Relaxed structures: amorphous Hf58Al25Ta17 oxide

A learned potential made each cell by melting and quenching, and DFT then relaxed it at 0 K.

A cell of the glass, with its volume free (Al8Hf19O65Ta6), relaxed in r2SCAN+rVV10:
98
Lattice="10.4614 0 0 0 10.4614 0 0 0 10.4614" pbc="T T T"
Hf 5.522 6.52 0.129
Al 8.157 10.392 0.238
Hf 1.774 5.127 0.255
O 10.239 5.75 0.299
Hf 3.048 2.35 0.373
O 0.947 3.168 0.359
O 9.328 1.11 0.795
Hf 5.357 9.84 0.874
O 4.765 1.515 1.208
O 1.867 0.94 1.285
Hf 8.653 6.594 1.308
O 6.803 5.621 1.444
O 3.721 3.889 1.535
O 7.407 9.485 1.501
O 4.846 7.744 1.574
O 1.785 8.709 1.606
Hf 0.224 1.567 2.312
O 1.408 5.838 2.26
O 9.762 7.979 2.395
Al 4.832 2.847 2.46
O 9.049 5.291 2.827
O 1.403 3.224 2.898
O 4.806 9.863 2.935
O 7.219 7.415 2.984
Ta 1.191 7.665 2.97
O 6.438 3.361 3.106
O 9.36 2.891 3.178
O 9.665 0.076 3.359
O 7.023 0.725 3.387
Hf 8.07 9.23 3.42
Hf 5.082 7.92 3.499
Ta 0.263 4.565 3.613
Hf 7.043 5.385 3.603
O 5.071 5.807 3.766
O 1.296 1.027 3.986
O 4.137 2.134 3.963
O 3.002 7.491 4.003
Ta 7.743 2.261 4.152
O 0.276 6.395 4.417
O 1.086 8.848 4.631
O 2.488 4.6 4.713
Hf 5.173 0.481 4.756
O 6.407 9.155 4.782
Hf 2.305 2.582 4.922
O 9.085 8.675 5.144
Ta 0.096 0.098 5.233
O 7.905 4.06 5.17
O 0.342 3.604 5.267
O 7.147 6.57 5.308
O 3.326 10.227 5.279
Hf 3.855 5.786 5.402
O 9.204 1.512 5.451
Al 2.832 8.54 5.611
O 6.678 1.688 5.698
O 4.61 7.752 5.75
Ta 10.285 7.428 6.063
O 5.36 4.664 6.29
Al 6.419 8.065 6.261
O 1.289 1.223 6.365
O 1.76 7.197 6.456
Hf 9.313 3.343 6.633
O 9.716 5.633 6.608
O 3.388 2.596 6.705
Al 6.923 5.448 6.651
O 5.01 0.397 6.943
O 0.206 9.425 6.867
Hf 3.052 0.562 7.322
O 7.171 9.302 7.404
O 3.572 5.812 7.516
O 3.002 8.944 7.544
O 6.623 6.91 7.644
Hf 6.777 0.822 7.83
O 7.873 4.481 7.801
O 9.498 7.587 7.933
O 8.625 1.794 7.983
Hf 4.336 3.905 7.99
O 10.433 3.708 8.239
O 5.886 2.607 8.441
Ta 2.565 7.207 8.45
Al 10.23 9.239 8.587
Hf 9.568 5.619 8.76
O 1.217 5.893 8.818
Al 7.528 8.063 8.763
O 0.414 0.373 9.221
O 2.963 1.105 9.235
Al 7.008 3.76 9.228
O 1.164 8.362 9.337
O 5.63 4.85 9.404
O 2.973 3.871 9.461
Hf 9.95 2.267 9.594
O 8.771 9.215 9.585
O 8.028 6.576 9.807
O 6.685 0.455 9.866
O 6.134 8.263 9.916
O 8.465 3.557 10.134
O 3.354 6.534 10.105
O 3.815 9.422 10.224
Hf 1.972 9.908 10.403

A cell of the glass, with its volume free (Al9Hf20O66Ta5), relaxed in r2SCAN+rVV10:
100
Lattice="10.7593 0 0 0 10.7593 0 0 0 10.7593" pbc="T T T"
Ta 10.147 0.337 0.073
O 5.047 0.82 0.235
O 4.65 3.92 0.312
O 2.162 9.952 0.283
Hf 7.059 0.886 0.41
Hf 3.587 5.679 0.471
O 10.299 6.466 0.749
Hf 0.91 8.211 0.767
Al 6.31 3.853 0.981
O 5.204 6.745 1.036
O 0.376 1.591 1.1
O 9.072 3.808 1.238
Hf 8.458 5.947 1.444
Hf 3.387 0.478 1.452
O 2.436 7.142 1.452
O 8.779 0.845 1.722
O 7.774 7.83 1.658
O 4.15 9.305 1.736
O 10.453 9.671 1.727
O 6.599 10.129 1.776
Ta 5.683 8.327 1.881
O 6.562 2.28 1.973
O 3.171 2.366 2.426
O 6.704 4.969 2.36
Hf 8.449 9.626 2.429
Hf 9.907 2.446 2.529
O 3.301 5.252 2.654
O 0.687 3.636 2.933
O 2.154 10.691 3.019
Al 2.423 6.83 3.319
O 0.844 7.848 3.262
O 4.663 0.491 3.359
Ta 2.468 3.727 3.375
O 8.97 5.683 3.401
O 5.928 7.946 3.668
O 10.417 1.032 3.932
Hf 6.331 1.333 3.873
Hf 0.502 9.874 3.893
O 8.424 2.865 4.037
O 9.313 8.597 4.028
Ta 7.253 4.345 4.073
O 7.689 10.544 4.177
O 5.794 3.271 4.418
O 1.334 5.711 4.374
Al 3.347 10.595 4.402
Hf 10.222 6.717 4.488
O 3.459 7.483 4.59
O 2.002 9.578 5.157
O 2.591 3.615 5.289
Al 5.256 8.108 5.28
O 7.26 5.474 5.55
O 3.238 1.172 5.597
O 4.416 9.679 5.599
Al 10.095 1.161 5.719
O 10.382 10.152 5.759
O 10.037 5.032 5.895
Hf 8.427 9.426 5.888
O 6.052 1.17 6.056
O 0.45 2.369 6.255
Hf 1.198 4.851 6.261
O 9.441 7.445 6.306
O 6.708 8.516 6.305
Al 2.176 2.259 6.519
Hf 2.739 8.3 6.474
O 8.572 0.91 6.597
O 4.523 7.269 6.77
O 1.358 6.772 6.87
Hf 4.395 0.463 7.109
Hf 8.46 5.587 7.159
Hf 7.123 1.825 7.647
O 1.256 9.207 7.618
O 2.066 3.729 7.766
O 2.563 1.2 7.943
O 8.126 3.652 7.892
O 8.841 9.109 8.025
O 3.712 9.549 8.141
O 6.8 6.099 8.178
Hf 10.559 7.974 8.174
O 5.042 2.067 8.288
Ta 5.432 7.262 8.455
O 9.757 6.121 8.723
O 6.885 0.291 8.886
Hf 1.951 10.356 9.071
Al 7.652 9.511 9.209
O 0.495 1.07 9.352
O 4.112 6.409 9.401
Hf 1.54 2.876 9.508
O 10.542 3.926 9.631
O 6.282 8.507 9.578
O 1.124 7.224 9.703
O 0.033 9.413 9.884
Hf 8.6 3.628 9.955
O 8.856 1.617 10.057
Al 4.718 2.338 10.056
Al 0.344 5.631 10.064
O 6.647 2.729 10.21
O 2.967 1.878 10.464
O 1.898 4.714 10.518
O 7.393 5.096 10.706
O 8.409 9.956 10.744

A cell of the glass, with its volume free (Al8Hf19O65Ta6), relaxed in r2SCAN+rVV10:
98
Lattice="10.5536 0 0 0 10.5536 0 0 0 10.5536" pbc="T T T"
Hf 3.001 7.208 0.052
O 8.917 9.69 0.1
O 9.572 6.035 0.187
O 7.358 0.952 0.373
O 9.53 3.676 0.378
O 2.525 0.944 0.512
Ta 3.593 2.528 0.537
O 7.752 7.682 0.713
Ta 7.038 9.589 0.697
O 2.939 9.036 0.98
Hf 7.896 2.79 1.064
O 1.556 3.231 1.11
Hf 0.676 4.993 1.113
O 4.763 7.107 1.129
Al 0.546 1.657 1.38
O 0.681 10.31 1.55
O 4.569 1.049 1.779
O 2.107 6.359 1.796
O 4.346 3.527 1.889
O 6.75 5.787 1.988
O 9.476 1.94 2.161
O 6.038 9.184 2.204
Hf 8.666 6.523 2.296
O 10.166 7.763 2.272
Hf 2.929 10.475 2.384
O 1.691 1.461 2.843
O 9.978 5.047 2.825
O 7.134 2.83 2.855
Hf 5.693 7.263 2.973
O 8.599 10.074 3.117
Hf 10.523 9.383 3.218
Hf 5.217 2.14 3.386
Al 2.439 7.107 3.37
O 2.075 8.887 3.443
O 7.716 7.605 3.664
Hf 8.552 1.56 3.998
O 4.06 6.714 3.963
O 6.514 0.765 4.157
O 3.592 1.211 4.291
Al 0.184 4.904 4.428
O 1.388 6.244 4.435
O 10.545 0.784 4.538
O 1.15 3.482 4.453
Hf 7.307 9.44 4.632
O 5.034 3.711 4.687
O 5.507 8.544 4.651
Ta 1.757 1.74 4.8
O 10.257 8.582 5.185
O 8.971 3.013 5.274
O 7.013 5.728 5.281
O 8.438 0.169 5.716
O 9.889 5.836 5.671
Al 4.507 7.556 5.718
O 2.829 8.017 5.942
O 1.791 0.121 5.95
Ta 5.981 4.366 6.08
Hf 0.981 7.215 6.205
Hf 10.339 10.21 6.466
O 6.688 2.518 6.563
O 4.842 5.985 6.583
O 7.448 8.34 6.638
O 1.866 2.557 6.709
Hf 8.286 6.475 6.665
Al 8.512 2.751 6.951
O 4.877 8.744 7.15
O 7.957 4.545 7.319
Hf 2.983 9.604 7.308
O 2.189 5.714 7.382
O 0.996 8.801 7.425
O 4.275 0.828 7.479
O 9.903 1.524 7.504
O 4.849 3.791 7.682
Al 3.865 5.3 7.912
Al 6.398 9.157 7.88
Ta 5.597 1.858 8.107
O 10.117 6.577 8.061
O 6.85 0.329 8.206
O 9.306 9.522 8.244
Ta 1.239 2.29 8.4
O 1.824 0.453 8.489
O 0.024 3.946 8.502
Al 0.904 5.461 8.507
O 8.058 2.592 8.836
O 7.679 6.567 8.885
O 2.968 8.686 9.127
Hf 8.844 0.683 9.219
O 2.657 3.104 9.337
Hf 8.686 4.639 9.307
O 4.421 6.046 9.425
Hf 9.377 7.891 9.723
O 6.222 8.889 9.693
O 5.093 2.232 9.91
O 1.699 5.649 10.016
O 0.074 1.294 10.093
O 0.677 8.093 10.246
Hf 1.546 9.881 10.197
O 7.007 4.402 10.437
Hf 6.224 6.274 10.515

A cell of the glass, with its volume free (Al8Hf19O65Ta6), relaxed in r2SCAN+rVV10:
98
Lattice="10.6134 0 0 0 10.6134 0 0 0 10.6134" pbc="T T T"
Hf 7.276 9.093 0.22
Hf 9.172 6.319 0.471
O 4.327 3.318 0.604
O 0.494 10.044 0.555
Hf 5.531 1.528 0.713
O 2.087 7.789 0.746
Ta 5.598 4.859 0.823
O 6.869 3.163 0.872
Hf 2.212 5.817 0.935
Hf 4.068 8.669 0.883
O 9.197 1.889 1.035
Ta 0.52 1.408 1.06
O 4.293 6.287 1.065
O 4.256 0.051 1.218
O 7.183 5.852 1.309
O 8.932 8.407 1.383
O 7.061 0.274 1.534
O 5.99 8.476 1.746
Al 10.348 9.252 1.983
O 9.426 5.367 2.278
O 1.884 0.935 2.409
O 0.414 2.813 2.397
O 10.084 0.256 2.707
Al 3.481 0.311 2.819
O 1.741 5.29 2.786
O 3.372 9.105 2.776
Hf 8.235 1.175 2.873
O 4.647 1.73 2.885
O 5.739 4.35 2.854
O 0.63 8.405 3.247
Hf 7.439 5.606 3.348
Hf 10.406 4.274 3.663
Hf 6.65 8.549 3.703
O 8.443 7.437 3.88
O 6.036 6.719 4.066
Al 2.246 8.752 4.099
Hf 0.751 1.354 4.168
O 6.977 2.165 4.19
O 7.961 10.201 4.154
Ta 5.163 2.995 4.256
O 9.492 2.252 4.354
O 8.553 4.539 4.638
O 2.433 10.552 4.58
O 1.419 3.346 4.713
Hf 2.388 5.656 4.701
O 3.329 7.395 4.726
O 3.81 4.302 4.787
O 0.292 5.94 4.823
Hf 10.169 7.763 4.93
O 5.55 9.043 5.197
O 10.495 10.377 5.281
O 4.161 1.938 5.455
O 1.324 8.386 5.716
Al 8.813 10.283 5.705
O 6.204 3.967 5.807
Hf 8.031 2.952 5.863
Al 4.485 7.941 6.011
Hf 2.743 3.055 6.335
O 1.035 1.603 6.364
O 8.892 8.628 6.388
O 2.187 5.174 6.639
Hf 1.743 10.221 6.592
O 8.264 0.99 6.736
O 9.728 3.625 6.931
O 4.948 6.481 6.944
O 3.569 9.132 7.077
O 7.541 6.067 7.516
Ta 5.799 4.941 7.569
O 5.888 10.579 7.555
O 2.997 0.989 7.721
Al 0.118 2.386 7.707
O 4.254 3.678 7.726
O 10.063 6.149 7.796
O 7.453 3.53 7.905
Al 8.803 4.844 7.945
Al 7.424 0.409 8.217
O 1.554 3.323 8.181
Hf 8.684 7.72 8.239
O 0.67 9.842 8.231
Hf 1.317 5.515 8.424
Ta 4.311 10.335 8.474
O 1.955 7.345 8.635
O 8.137 9.598 8.939
O 9.833 1.871 9.087
Hf 3.229 2.932 9.451
O 5.77 5.017 9.522
O 4.528 1.362 9.595
O 7.04 1.281 9.688
Ta 1.212 8.751 9.658
O 8.822 4.739 9.758
O 2.769 4.894 9.813
O 10.115 7.823 9.76
O 2.998 9.559 9.824
O 7.651 7.308 9.944
O 5.44 9.266 9.908
Hf 8.315 2.78 10.043
O 1.73 2.085 10.489
O 0.47 5.628 10.592

A cell of the glass, with its volume free (Al9Hf20O66Ta5), relaxed in r2SCAN+rVV10:
100
Lattice="10.6513 0 0 0 10.6513 0 0 0 10.6513" pbc="T T T"
O 4.09 3.065 0.096
Al 2.776 6.695 0.066
Hf 9.95 6.793 0.144
Al 9.392 9.889 0.068
Hf 0.613 3.79 0.173
O 8.037 5.995 0.52
O 4.393 6.148 0.531
O 9.204 3.514 0.611
Hf 6.184 6.964 0.595
Hf 8.07 1.844 0.851
O 9.748 0.694 1.039
O 1.981 0.037 1.126
O 2.589 8.22 1.073
O 7.082 10.639 1.108
O 9.531 8.477 1.201
O 0.256 5.504 1.412
Hf 4.307 4.383 1.673
O 0.78 3.094 2.157
O 6.289 8.18 2.205
O 5.943 5.538 2.333
Hf 0.546 1.099 2.476
O 2.609 5.051 2.473
O 7.777 2.087 2.715
O 4.461 10.451 2.695
O 4.553 2.841 2.827
Hf 2.73 9.386 2.75
O 0.524 9.69 2.967
Hf 6.546 10.112 2.975
Ta 0.844 4.95 3.196
Al 9.865 8.513 3.188
O 10.185 6.728 3.471
O 3.928 7.756 3.474
O 8.347 9.435 3.52
O 2.205 0.717 3.721
Hf 5.923 6.959 3.809
O 9.556 4.303 4.009
Hf 4.197 1.395 4.068
O 10.11 1.291 4.196
O 6.138 0.857 4.438
Hf 8.469 2.686 4.478
O 1.464 3.498 4.584
O 7.791 6.95 4.583
O 2.06 8.809 4.633
Al 9.188 5.926 4.741
O 1.513 5.963 4.714
O 4.491 5.738 4.758
O 6.164 8.861 4.82
Ta 2.943 7.151 5.037
O 10.022 8.841 5.137
O 6.753 3.888 5.269
Al 8.134 8.89 5.304
Hf 0.687 10.372 5.301
O 4.121 2.943 5.603
O 4.112 0.096 5.704
Al 5.799 10.236 5.957
Ta 5.249 4.56 6.14
Ta 2.237 3.211 6.191
O 7.539 10.414 6.237
O 1.873 1.35 6.4
O 8.851 2.411 6.426
O 9.126 5.384 6.448
O 3.742 7.733 6.567
O 6.008 6.335 6.776
O 3.11 4.919 6.879
O 8.452 8.179 6.927
O 1.579 9.513 7.025
O 10.055 10.565 7.006
O 0.785 6.993 7.238
O 0.955 3.854 7.486
Hf 3.157 10.619 7.465
Hf 8.442 0.815 7.737
Hf 7.865 6.458 7.737
Hf 10.394 8.618 7.734
O 5.184 9.668 7.654
Hf 9.591 3.75 7.772
O 5.318 4.061 8.002
O 6.556 1.605 8.118
Hf 4.967 7.714 8.225
Hf 1.74 5.706 8.322
O 3.642 1.794 8.428
O 8.02 4.623 8.665
O 9.271 2.206 8.995
O 3.331 6.947 8.988
Ta 5.362 2.573 9.149
O 9.2 7.421 9.064
O 6.443 6.659 9.197
O 10.467 5.045 9.364
O 2.855 10.056 9.435
O 8.051 10.282 9.527
O 0.102 9.633 9.644
O 1.141 7.376 10.024
O 5.189 0.832 10.238
O 1.422 2.149 10.176
O 5.529 8.644 10.199
Al 6.328 10.173 10.179
O 2.2 5.004 10.3
Al 7.984 4.433 10.388
Al 1.667 9.187 10.441
Hf 3.095 1.206 10.47
O 6.714 3.199 10.573

A cell of the glass, with its volume free (Al8Hf19O65Ta6), relaxed in r2SCAN+rVV10:
98
Lattice="10.4574 0 0 0 10.4574 0 0 0 10.4574" pbc="T T T"
O 2.565 2.632 0.099
O 3.676 8.066 0.298
Hf 4.72 1.664 0.367
O 2.786 5.237 0.418
O 9.903 6.905 0.433
Ta 9.168 4.968 0.493
O 7.546 3.78 0.567
O 0.964 0.197 0.769
O 5.892 9.592 0.773
O 0.377 4.122 1.05
O 9.338 1.959 1.121
Hf 5.839 4.732 1.221
O 8.668 9.813 1.244
Al 3.102 6.681 1.341
Hf 2.673 9.709 1.28
O 7.884 5.9 1.641
O 4.308 3.303 1.766
O 3.998 0.482 1.912
Ta 8.63 7.779 1.899
Hf 2.265 3.682 1.975
Ta 10.088 0.627 2.097
O 6.109 1.701 2.124
O 1.997 7.868 2.099
O 4.588 6.292 2.171
O 1.204 2.047 2.54
Hf 5.916 10.11 2.732
O 7.01 8.064 2.758
O 10.008 9.091 3.018
O 1.969 5.401 3.126
O 5.958 4.549 3.264
O 9.548 6.705 3.383
Hf 5.184 2.752 3.617
O 4.704 8.705 3.61
O 2.292 10.321 3.733
Hf 1.045 7.236 3.797
O 9.927 1.152 3.941
O 3.106 3.119 3.936
Hf 5.53 6.669 3.934
O 7.465 0.052 3.97
O 5.008 0.795 4.302
Hf 1.501 1.497 4.615
O 7.199 6.069 4.722
Al 2.336 4.63 4.768
Hf 9.242 9.81 4.834
O 2.417 8.014 5.103
Hf 3.703 9.65 5.149
O 3.907 5.416 5.195
Al 6.56 0.748 5.382
O 6.652 2.538 5.419
O 10.337 8.07 5.441
O 1 5.79 5.46
Hf 8.84 6.563 5.498
O 7.902 8.471 5.535
O 1.377 3.363 5.649
O 5.163 7.442 5.846
O 0.419 0.078 5.938
O 2.935 1.016 6.092
O 5.545 10.061 6.288
O 8.188 0.719 6.367
Al 8.12 2.647 6.528
O 8.725 4.553 6.471
Hf 1.382 7.784 6.91
Ta 4.306 5.994 7.017
O 9.826 2.425 7.102
Hf 0.322 4.261 7.104
Hf 6.505 8.501 7.064
O 3.026 9.245 7.29
O 5.933 4.927 7.355
O 7.831 6.854 7.396
O 10.394 6.351 7.645
Hf 9.92 0.304 7.683
O 2.65 6.492 7.717
Al 7.608 5.086 7.818
O 3.748 4.248 7.879
Ta 3.074 0.543 8.02
O 7.258 3.119 8.144
Al 5.351 3.372 8.187
O 5.135 7.336 8.237
O 8.409 9.295 8.209
O 4.537 1.748 8.263
O 0.364 8.858 8.326
O 1.29 1.079 8.511
O 1.343 3.848 8.77
O 6.005 9.437 8.827
Hf 9.26 7.502 8.909
O 8.401 5.622 9.308
O 9.075 1.079 9.362
O 9.467 3.538 9.514
Al 2.983 4.125 9.501
Al 7.976 2.547 9.779
O 3.42 0.111 9.932
O 4.993 3.633 9.95
O 6.613 1.424 10.048
Hf 7.581 10.13 9.97
Hf 0.531 2.343 10.076
Ta 5.489 7.974 10.067
O 5.77 6.17 10.328
O 7.638 8.005 10.358
